Relaxed structures from a DFT study of a neutral Sb atom on Si's site in clean Si(001)-2×1, with its top layer of Ge

They can include metastable forms and reference structures, such as a clean host or a free molecule. Learned potentials proposed many of the starting structures, and made any amorphous part.

A slab (Ge16H32SbSi207, net moment 1 μB), relaxed in r2SCAN+rVV10 with the first 64 atoms held:
256
Lattice="15.3748 0 0 0 15.3748 0 0 0 32.5" pbc="T T F"
H 1.133 1.922 6
H 2.711 1.922 6
H 4.977 1.922 6
H 6.554 1.922 6
H 8.82 1.922 6
H 10.398 1.922 6
H 12.664 1.922 6
H 14.242 1.922 6
H 1.133 5.766 6
H 2.711 5.766 6
H 4.977 5.766 6
H 6.554 5.766 6
H 8.82 5.766 6
H 10.398 5.766 6
H 12.664 5.766 6
H 14.242 5.766 6
H 1.133 9.609 6
H 2.711 9.609 6
H 4.977 9.609 6
H 6.554 9.609 6
H 8.82 9.609 6
H 10.398 9.609 6
H 12.664 9.609 6
H 14.242 9.609 6
H 1.133 13.453 6
H 2.711 13.453 6
H 4.977 13.453 6
H 6.554 13.453 6
H 8.82 13.453 6
H 10.398 13.453 6
H 12.664 13.453 6
H 14.242 13.453 6
Si 0 1.922 6.968
Si 3.844 1.922 6.968
Si 7.687 1.922 6.968
Si 11.531 1.922 6.968
Si 0 5.766 6.968
Si 3.844 5.766 6.968
Si 7.687 5.766 6.968
Si 11.531 5.766 6.968
Si 0 9.609 6.968
Si 3.844 9.609 6.968
Si 7.687 9.609 6.968
Si 11.531 9.609 6.968
Si 0 13.453 6.968
Si 3.844 13.453 6.968
Si 7.687 13.453 6.968
Si 11.531 13.453 6.968
Si 0 0 8.327
Si 3.844 0 8.327
Si 7.687 0 8.327
Si 11.531 0 8.327
Si 0 3.844 8.327
Si 3.844 3.844 8.327
Si 7.687 3.844 8.327
Si 11.531 3.844 8.327
Si 0 7.687 8.327
Si 3.844 7.687 8.327
Si 7.687 7.687 8.327
Si 11.531 7.687 8.327
Si 0 11.531 8.327
Si 3.844 11.531 8.327
Si 7.687 11.531 8.327
Si 11.531 11.531 8.327
Si 5.766 -0.001 9.688
Si 9.609 -0.002 9.682
Si 1.922 3.843 9.682
Si 5.766 3.842 9.687
Si 9.609 3.842 9.682
Si 13.454 3.843 9.687
Si 1.921 7.688 9.682
Si 5.765 7.689 9.687
Si 9.609 7.689 9.682
Si 13.453 7.688 9.687
Si 1.921 11.534 9.68
Si 5.766 11.533 9.688
Si 9.609 11.533 9.682
Si 13.454 11.534 9.686
Si 1.921 15.372 9.68
Si 13.454 15.372 9.686
Si 1.917 1.918 11.034
Si 5.765 1.921 11.048
Si 9.61 1.92 11.038
Si 13.458 1.918 11.044
Si 1.919 5.765 11.037
Si 5.763 5.766 11.046
Si 9.612 5.766 11.036
Si 13.456 5.766 11.048
Si 1.917 9.613 11.034
Si 5.764 9.611 11.048
Si 9.61 9.611 11.038
Si 13.458 9.613 11.044
Si 1.921 13.453 11.041
Si 9.609 13.453 11.041
Si 5.765 13.453 11.051
Si 13.454 13.453 11.051
Si 0.006 1.919 12.405
Si 3.831 1.911 12.395
Si 7.693 1.917 12.403
Si 11.531 1.911 12.395
Si 0.006 5.765 12.406
Si 3.836 5.766 12.401
Si 7.693 5.765 12.396
Si 11.527 5.766 12.401
Si 0.006 9.612 12.405
Si 3.831 9.62 12.395
Si 7.693 9.614 12.403
Si 11.531 9.62 12.395
Si 0.006 13.453 12.406
Si 3.838 13.453 12.406
Si 7.693 13.453 12.406
Si 11.525 13.453 12.406
Si 3.814 3.833 13.747
Si 11.537 3.833 13.747
Si 3.819 7.698 13.747
Si 11.542 7.698 13.747
Si 0.012 -0.001 13.767
Si 3.834 -0.001 13.767
Si 7.699 -0.001 13.768
Si 11.527 -0.001 13.767
Si 0.007 3.841 13.764
Si 7.694 3.845 13.756
Si 0.012 7.689 13.764
Si 7.7 7.685 13.756
Si 0.007 11.532 13.767
Si 3.829 11.533 13.767
Si 7.694 11.532 13.768
Si 11.522 11.533 13.767
Si 1.915 3.84 15.148
Si 5.748 3.809 15.076
Si 9.621 3.809 15.115
Si 13.454 3.839 15.108
Si 1.922 7.692 15.148
Si 5.754 7.722 15.076
Si 9.628 7.721 15.116
Si 13.46 7.692 15.108
Si 1.917 11.534 15.148
Si 5.761 11.535 15.107
Si 9.607 11.535 15.145
Si 13.451 11.534 15.108
Si 1.924 15.373 15.148
Si 5.768 15.371 15.107
Si 9.614 15.37 15.146
Si 13.458 15.373 15.109
Si 5.605 5.766 16.35
Si 9.768 5.765 16.407
Si 1.918 1.919 16.518
Si 5.755 1.914 16.467
Si 9.618 1.914 16.522
Si 13.456 1.919 16.461
Si 1.903 5.766 16.513
Si 13.472 5.765 16.455
Si 1.918 9.613 16.518
Si 5.755 9.617 16.466
Si 9.618 9.617 16.522
Si 13.457 9.613 16.461
Si 1.921 13.453 16.52
Si 5.763 13.453 16.466
Si 9.611 13.453 16.521
Si 13.454 13.453 16.464
Si 7.658 1.875 17.842
Si 7.658 9.652 17.841
Si 3.865 1.915 17.855
Si 11.567 1.915 17.853
Si 15.345 1.918 17.853
Si 3.829 5.765 17.869
Sb 7.657 5.765 17.863
Si 11.605 5.764 17.869
Si 15.346 5.767 17.859
Si 3.865 9.618 17.855
Si 11.568 9.619 17.852
Si 15.346 9.611 17.854
Si 3.87 13.452 17.853
Si 7.659 13.454 17.851
Si 11.562 13.452 17.852
Si 15.346 13.454 17.853
Si 15.312 -0.001 19.217
Si 3.901 3.833 19.218
Si 11.599 3.832 19.217
Si 15.347 3.84 19.211
Si 3.867 7.699 19.214
Si 11.566 7.699 19.209
Si 15.314 7.691 19.217
Si 3.904 11.536 19.221
Si 11.593 11.535 19.22
Si 15.347 11.533 19.212
Si 7.66 11.55 19.223
Si 3.868 15.371 19.217
Si 7.626 15.354 19.23
Si 11.559 15.371 19.213
Si 7.665 3.676 19.339
Si 7.629 7.853 19.343
Si 1.9 0 20.487
Si 1.936 3.842 20.488
Si 9.664 3.826 20.531
Si 1.901 7.69 20.49
Si 9.629 7.702 20.526
Si 1.938 11.533 20.486
Si 9.63 11.532 20.49
Si 9.597 15.371 20.492
Si 13.428 0 20.664
Si 5.755 3.827 20.707
Si 13.481 3.842 20.668
Si 5.705 7.705 20.709
Si 13.431 7.69 20.667
Si 5.785 11.535 20.67
Si 13.478 11.532 20.664
Si 5.735 15.371 20.671
Si 1.922 1.92 21.827
Si 1.922 5.766 21.822
Si 9.604 5.766 21.839
Si 1.924 9.614 21.828
Si 1.918 13.453 21.825
Si 9.609 13.45 21.829
Si 9.619 1.899 21.857
Si 9.624 9.628 21.853
Si 5.753 1.901 22.087
Si 13.452 1.919 22.058
Si 5.768 5.765 22.077
Si 13.451 5.767 22.054
Si 5.756 9.631 22.087
Si 13.452 9.613 22.059
Si 5.761 13.452 22.066
Si 13.449 13.454 22.054
Si 0.077 1.791 23.318
Si 7.766 1.789 23.334
Si 3.75 2.044 23.337
Si 11.464 2.045 23.342
Si 3.757 5.639 23.324
Si 11.452 5.645 23.321
Si 0.078 5.892 23.313
Si 7.77 5.891 23.333
Si 0.079 9.48 23.316
Si 7.771 9.486 23.33
Si 11.464 9.749 23.341
Si 3.752 9.75 23.339
Si 3.756 13.325 23.325
Si 11.45 13.327 23.319
Si 0.073 13.58 23.315
Si 7.768 13.58 23.321
Ge 10.602 -0.001 24.143
Ge 0.927 3.842 24.133
Ge 8.618 3.838 24.144
Ge 2.906 7.692 24.137
Ge 10.605 7.697 24.139
Ge 0.924 11.532 24.135
Ge 8.623 11.535 24.145
Ge 2.893 15.369 24.142
Ge 3.3 3.848 24.934
Ge 10.993 3.852 24.927
Ge 0.53 7.684 24.922
Ge 8.232 7.69 24.931
Ge 3.293 11.542 24.941
Ge 10.999 11.546 24.939
Ge 0.518 15.37 24.926
Ge 8.226 15.366 24.934

A slab (Ge16H32SbSi207, net moment 1 μB), relaxed in r2SCAN+rVV10 with the first 64 atoms held:
256
Lattice="15.3748 0 0 0 15.3748 0 0 0 32.5" pbc="T T F"
H 1.133 1.922 6
H 2.711 1.922 6
H 4.977 1.922 6
H 6.554 1.922 6
H 8.82 1.922 6
H 10.398 1.922 6
H 12.664 1.922 6
H 14.242 1.922 6
H 1.133 5.766 6
H 2.711 5.766 6
H 4.977 5.766 6
H 6.554 5.766 6
H 8.82 5.766 6
H 10.398 5.766 6
H 12.664 5.766 6
H 14.242 5.766 6
H 1.133 9.609 6
H 2.711 9.609 6
H 4.977 9.609 6
H 6.554 9.609 6
H 8.82 9.609 6
H 10.398 9.609 6
H 12.664 9.609 6
H 14.242 9.609 6
H 1.133 13.453 6
H 2.711 13.453 6
H 4.977 13.453 6
H 6.554 13.453 6
H 8.82 13.453 6
H 10.398 13.453 6
H 12.664 13.453 6
H 14.242 13.453 6
Si 0 1.922 6.968
Si 3.844 1.922 6.968
Si 7.687 1.922 6.968
Si 11.531 1.922 6.968
Si 0 5.766 6.968
Si 3.844 5.766 6.968
Si 7.687 5.766 6.968
Si 11.531 5.766 6.968
Si 0 9.609 6.968
Si 3.844 9.609 6.968
Si 7.687 9.609 6.968
Si 11.531 9.609 6.968
Si 0 13.453 6.968
Si 3.844 13.453 6.968
Si 7.687 13.453 6.968
Si 11.531 13.453 6.968
Si 0 0 8.327
Si 3.844 0 8.327
Si 7.687 0 8.327
Si 11.531 0 8.327
Si 0 3.844 8.327
Si 3.844 3.844 8.327
Si 7.687 3.844 8.327
Si 11.531 3.844 8.327
Si 0 7.687 8.327
Si 3.844 7.687 8.327
Si 7.687 7.687 8.327
Si 11.531 7.687 8.327
Si 0 11.531 8.327
Si 3.844 11.531 8.327
Si 7.687 11.531 8.327
Si 11.531 11.531 8.327
Si 1.922 0 9.684
Si 5.765 0 9.688
Si 9.61 0 9.683
Si 13.453 0 9.689
Si 1.922 3.842 9.685
Si 5.761 3.827 9.68
Si 9.614 3.827 9.674
Si 13.453 3.842 9.691
Si 1.922 7.687 9.686
Si 5.768 7.687 9.685
Si 9.607 7.687 9.68
Si 13.453 7.687 9.692
Si 1.922 11.533 9.685
Si 5.761 11.548 9.68
Si 9.614 11.548 9.674
Si 13.453 11.533 9.691
Si 1.92 1.92 11.043
Si 9.613 1.916 11.048
Si 1.917 5.764 11.042
Si 5.732 5.752 11.028
Si 9.642 5.752 11.018
Si 1.917 9.611 11.042
Si 5.732 9.623 11.028
Si 9.642 9.623 11.018
Si 1.92 13.455 11.044
Si 9.613 13.458 11.048
Si 5.762 1.916 11.058
Si 13.455 1.92 11.054
Si 13.457 5.764 11.053
Si 13.457 9.61 11.053
Si 5.762 13.459 11.058
Si 13.455 13.454 11.054
Si 7.693 5.607 12.306
Si 7.693 9.768 12.305
Si 0.006 1.92 12.412
Si 3.834 1.918 12.411
Si 7.694 1.901 12.408
Si 11.529 1.917 12.411
Si 0.006 5.763 12.415
Si 3.828 5.755 12.417
Si 11.534 5.755 12.418
Si 0.006 9.611 12.415
Si 3.828 9.62 12.417
Si 11.534 9.62 12.418
Si 0.006 13.454 12.412
Si 3.834 13.458 12.411
Si 7.693 13.474 12.409
Si 11.529 13.457 12.411
Si 0.012 0 13.774
Si 3.834 0 13.777
Si 7.7 0 13.785
Si 11.528 0 13.777
Si 0.007 3.84 13.774
Si 3.823 3.835 13.777
Si 7.694 3.798 13.794
Si 11.528 3.835 13.777
Si 0.013 7.687 13.772
Si 3.791 7.688 13.763
Sb 7.701 7.687 13.788
Si 11.57 7.688 13.765
Si 0.007 11.534 13.774
Si 3.823 11.54 13.777
Si 11.528 11.54 13.777
Si 7.694 11.576 13.794
Si 5.765 0 15.119
Si 13.459 0 15.118
Si 5.751 3.835 15.118
Si 13.455 3.84 15.121
Si 13.478 7.688 15.13
Si 5.751 11.539 15.118
Si 13.455 11.534 15.121
Si 1.923 0 15.158
Si 9.617 0 15.159
Si 1.914 3.84 15.161
Si 9.618 3.836 15.159
Si 1.905 7.687 15.169
Si 5.603 7.688 15.241
Si 1.914 11.535 15.161
Si 9.618 11.539 15.159
Si 9.781 7.687 15.283
Si 1.92 1.919 16.53
Si 5.763 1.917 16.478
Si 9.612 1.917 16.535
Si 13.455 1.919 16.474
Si 5.75 5.729 16.511
Si 1.918 5.76 16.531
Si 13.458 5.76 16.475
Si 1.918 9.615 16.532
Si 5.75 9.646 16.511
Si 13.458 9.615 16.475
Si 1.92 13.456 16.53
Si 5.763 13.457 16.478
Si 9.612 13.457 16.534
Si 13.455 13.456 16.474
Si 9.627 5.729 16.568
Si 9.627 9.646 16.569
Si 3.869 1.922 17.865
Si 7.659 1.92 17.862
Si 11.565 1.922 17.865
Si 15.346 1.919 17.864
Si 3.853 5.753 17.886
Si 7.659 5.768 17.876
Si 11.582 5.753 17.886
Si 15.346 5.764 17.868
Si 3.854 9.623 17.887
Si 7.659 9.606 17.877
Si 11.582 9.623 17.887
Si 15.346 9.611 17.869
Si 3.869 13.454 17.864
Si 7.659 13.455 17.862
Si 11.565 13.454 17.864
Si 15.346 13.455 17.864
Si 3.869 0 19.223
Si 7.626 -0.001 19.227
Si 11.56 0 19.223
Si 15.313 0 19.228
Si 3.898 3.832 19.241
Si 7.661 3.838 19.225
Si 11.602 3.832 19.242
Si 15.348 3.84 19.224
Si 3.868 7.688 19.229
Si 7.627 7.687 19.238
Si 11.562 7.687 19.228
Si 15.314 7.687 19.228
Si 3.898 11.544 19.241
Si 7.661 11.536 19.225
Si 11.602 11.544 19.242
Si 15.348 11.535 19.224
Si 1.903 0.001 20.496
Si 9.592 0 20.493
Si 1.934 3.839 20.504
Si 9.629 3.842 20.496
Si 1.901 7.688 20.499
Si 9.596 7.687 20.499
Si 1.934 11.537 20.503
Si 9.629 11.532 20.496
Si 5.74 0 20.672
Si 13.43 0 20.675
Si 5.79 3.842 20.676
Si 13.485 3.839 20.684
Si 5.738 7.687 20.678
Si 13.432 7.687 20.678
Si 5.79 11.533 20.676
Si 13.485 11.536 20.684
Si 1.919 1.918 21.84
Si 9.609 1.92 21.833
Si 1.921 5.765 21.834
Si 9.61 5.764 21.833
Si 1.921 9.611 21.835
Si 9.611 9.611 21.833
Si 1.919 13.458 21.838
Si 9.609 13.455 21.832
Si 5.767 1.92 22.065
Si 13.456 1.917 22.072
Si 5.766 5.764 22.066
Si 13.455 5.765 22.068
Si 5.766 9.611 22.066
Si 13.455 9.61 22.068
Si 5.766 13.455 22.066
Si 13.456 13.457 22.072
Si 0.081 1.788 23.336
Si 7.768 1.793 23.325
Si 3.765 2.05 23.326
Si 11.451 2.049 23.325
Si 3.764 5.637 23.326
Si 11.452 5.638 23.326
Si 0.081 5.892 23.329
Si 7.769 5.892 23.324
Si 0.081 9.48 23.33
Si 7.769 9.482 23.324
Si 3.764 9.739 23.325
Si 11.452 9.738 23.325
Si 3.765 13.326 23.326
Si 11.45 13.326 23.325
Si 0.081 13.584 23.335
Si 7.768 13.582 23.325
Ge 2.915 0.001 24.142
Ge 10.596 0.001 24.139
Ge 0.933 3.84 24.142
Ge 8.62 3.842 24.138
Ge 2.913 7.688 24.138
Ge 10.598 7.688 24.137
Ge 0.933 11.531 24.142
Ge 8.62 11.531 24.138
Ge 8.223 -0.001 24.931
Ge 3.309 3.844 24.931
Ge 10.994 3.844 24.93
Ge 0.54 7.686 24.933
Ge 8.225 7.687 24.928
Ge 3.309 11.532 24.931
Ge 10.994 11.532 24.93
Ge 0.543 15.373 24.944

A slab (Ge16H32SbSi207, net moment 1 μB), relaxed in r2SCAN+rVV10 with the first 64 atoms held:
256
Lattice="15.3748 0 0 0 15.3748 0 0 0 32.5" pbc="T T F"
H 1.133 1.922 6
H 2.711 1.922 6
H 4.977 1.922 6
H 6.554 1.922 6
H 8.82 1.922 6
H 10.398 1.922 6
H 12.664 1.922 6
H 14.242 1.922 6
H 1.133 5.766 6
H 2.711 5.766 6
H 4.977 5.766 6
H 6.554 5.766 6
H 8.82 5.766 6
H 10.398 5.766 6
H 12.664 5.766 6
H 14.242 5.766 6
H 1.133 9.609 6
H 2.711 9.609 6
H 4.977 9.609 6
H 6.554 9.609 6
H 8.82 9.609 6
H 10.398 9.609 6
H 12.664 9.609 6
H 14.242 9.609 6
H 1.133 13.453 6
H 2.711 13.453 6
H 4.977 13.453 6
H 6.554 13.453 6
H 8.82 13.453 6
H 10.398 13.453 6
H 12.664 13.453 6
H 14.242 13.453 6
Si 0 1.922 6.968
Si 3.844 1.922 6.968
Si 7.687 1.922 6.968
Si 11.531 1.922 6.968
Si 0 5.766 6.968
Si 3.844 5.766 6.968
Si 7.687 5.766 6.968
Si 11.531 5.766 6.968
Si 0 9.609 6.968
Si 3.844 9.609 6.968
Si 7.687 9.609 6.968
Si 11.531 9.609 6.968
Si 0 13.453 6.968
Si 3.844 13.453 6.968
Si 7.687 13.453 6.968
Si 11.531 13.453 6.968
Si 0 0 8.327
Si 3.844 0 8.327
Si 7.687 0 8.327
Si 11.531 0 8.327
Si 0 3.844 8.327
Si 3.844 3.844 8.327
Si 7.687 3.844 8.327
Si 11.531 3.844 8.327
Si 0 7.687 8.327
Si 3.844 7.687 8.327
Si 7.687 7.687 8.327
Si 11.531 7.687 8.327
Si 0 11.531 8.327
Si 3.844 11.531 8.327
Si 7.687 11.531 8.327
Si 11.531 11.531 8.327
Si 1.922 0 9.681
Si 5.766 0 9.687
Si 9.609 0 9.682
Si 13.453 0.001 9.686
Si 1.922 3.844 9.681
Si 5.765 3.844 9.687
Si 9.609 3.844 9.682
Si 13.453 3.844 9.687
Si 1.922 7.687 9.681
Si 5.766 7.687 9.687
Si 9.609 7.687 9.682
Si 13.453 7.687 9.687
Si 1.922 11.531 9.682
Si 5.765 11.531 9.687
Si 9.609 11.531 9.682
Si 13.453 11.53 9.687
Si 1.921 1.922 11.038
Si 5.766 1.922 11.047
Si 9.61 1.922 11.038
Si 13.453 1.922 11.048
Si 1.921 5.765 11.038
Si 5.766 5.765 11.048
Si 9.61 5.765 11.038
Si 13.453 5.766 11.048
Si 1.921 9.609 11.037
Si 5.766 9.609 11.047
Si 9.61 9.609 11.038
Si 13.453 9.609 11.048
Si 1.921 13.453 11.037
Si 5.766 13.453 11.047
Si 9.61 13.453 11.038
Si 13.453 13.453 11.045
Si 0.006 1.922 12.403
Si 3.838 1.922 12.401
Si 7.693 1.921 12.401
Si 11.525 1.922 12.403
Si 0.006 5.765 12.402
Si 3.838 5.765 12.401
Si 7.693 5.765 12.402
Si 11.526 5.765 12.402
Si 0.006 9.609 12.402
Si 3.837 9.609 12.4
Si 7.693 9.609 12.401
Si 11.525 9.609 12.403
Si 0.004 13.453 12.399
Si 3.838 13.454 12.4
Si 7.693 13.453 12.401
Si 11.527 13.454 12.4
Si 3.832 0.001 13.76
Si 7.694 -0.001 13.761
Si 11.521 0 13.76
Si 0.012 3.844 13.762
Si 3.837 3.844 13.76
Si 7.702 3.843 13.76
Si 11.526 3.844 13.763
Si 0.006 7.686 13.762
Si 3.831 7.687 13.759
Si 7.695 7.687 13.761
Si 11.519 7.687 13.762
Si 0.009 11.532 13.759
Si 3.836 11.532 13.758
Si 7.699 11.531 13.76
Si 11.527 11.534 13.759
Si 0.005 15.373 13.76
Si 5.762 -0.001 15.102
Si 13.451 0.001 15.102
Si 1.926 3.843 15.14
Si 5.77 3.841 15.098
Si 9.614 3.843 15.141
Si 13.457 3.843 15.105
Si 1.919 7.687 15.14
Si 5.761 7.688 15.099
Si 9.606 7.687 15.14
Si 13.45 7.686 15.102
Si 1.923 11.535 15.134
Si 5.767 11.533 15.097
Si 9.615 11.535 15.135
Si 13.456 11.532 15.103
Si 1.918 15.372 15.136
Si 9.607 15.372 15.137
Si 5.768 5.764 16.447
Si 5.764 9.611 16.448
Si 1.917 1.918 16.503
Si 5.77 1.922 16.453
Si 9.619 1.918 16.503
Si 13.454 1.921 16.456
Si 1.92 5.765 16.509
Si 9.613 5.765 16.51
Si 13.452 5.766 16.455
Si 1.914 9.615 16.499
Si 9.616 9.614 16.5
Si 13.449 9.608 16.453
Si 1.923 13.453 16.507
Si 5.764 13.452 16.453
Si 9.608 13.453 16.508
Si 13.452 13.454 16.453
Si 3.869 1.908 17.83
Si 7.67 1.911 17.833
Si 11.563 1.918 17.844
Si 15.349 1.923 17.844
Si 3.877 5.764 17.835
Si 7.657 5.763 17.837
Si 11.561 5.766 17.846
Si 15.346 5.763 17.843
Si 3.864 9.623 17.826
Si 7.663 9.625 17.824
Si 11.558 9.605 17.843
Si 15.343 9.612 17.837
Si 3.873 13.453 17.842
Si 7.656 13.453 17.839
Si 11.558 13.458 17.839
Si 15.348 13.455 17.837
Si 11.588 -0.001 19.207
Si 15.346 -0.001 19.201
Si 3.852 3.833 19.183
Si 7.665 3.834 19.19
Si 11.563 3.842 19.2
Si 15.309 3.844 19.207
Si 3.878 7.698 19.178
Si 7.689 7.701 19.172
Si 11.585 7.686 19.21
Si 15.336 7.688 19.195
Si 3.871 11.532 19.205
Si 7.626 11.533 19.203
Si 11.556 11.533 19.191
Si 15.31 11.534 19.195
Si 3.911 15.372 19.206
Si 7.667 15.37 19.202
Si 9.627 0.007 20.482
Si 1.899 3.837 20.478
Si 9.61 3.838 20.491
Si 1.929 7.691 20.468
Si 9.623 7.683 20.489
Si 1.897 11.532 20.466
Si 9.591 11.534 20.464
Si 1.944 15.373 20.466
Si 13.475 0.002 20.649
Si 5.752 3.702 20.574
Si 5.79 7.827 20.56
Si 13.427 11.539 20.636
Si 13.429 3.841 20.657
Si 13.472 7.684 20.653
Si 5.745 11.543 20.656
Si 5.796 15.363 20.652
Si 1.921 1.915 21.816
Si 9.642 1.921 21.828
Si 1.89 5.769 21.807
Si 9.678 5.759 21.824
Si 1.917 9.61 21.807
Si 9.616 9.617 21.805
Si 1.923 13.452 21.81
Si 9.61 13.45 21.808
Si 13.433 1.916 22.046
Si 13.437 5.764 22.05
Si 13.448 9.62 22.023
Si 13.447 13.453 22.036
Si 5.798 1.881 22.08
Sb 5.803 5.772 22.128
Si 5.775 9.641 22.073
Si 5.779 13.454 22.053
Si 3.768 1.79 23.313
Si 11.447 1.841 23.321
Si 0.062 2.039 23.299
Si 7.811 2.064 23.335
Si 0.054 5.631 23.311
Si 11.465 5.845 23.335
Si 3.752 9.484 23.311
Si 11.463 9.501 23.299
Si 0.063 9.749 23.296
Si 7.795 9.73 23.327
Si 0.072 13.324 23.302
Si 7.778 13.324 23.319
Si 3.772 13.588 23.306
Si 11.454 13.591 23.309
Si 3.588 5.909 23.446
Si 8.003 5.586 23.486
Ge 0.89 7.697 24.127
Ge 2.901 11.544 24.115
Ge 10.597 11.544 24.118
Ge 0.933 15.371 24.12
Ge 8.662 15.373 24.112
Ge 2.845 3.792 24.186
Ge 8.736 7.722 24.177
Ge 10.793 3.838 24.445
Ge 11.028 0.016 24.902
Ge 0.46 3.824 24.927
Ge 11.107 7.701 24.904
Ge 0.524 11.533 24.914
Ge 8.221 11.533 24.933
Ge 3.313 15.372 24.923
Ge 3.252 7.756 24.996
Ge 8.309 3.762 25.055
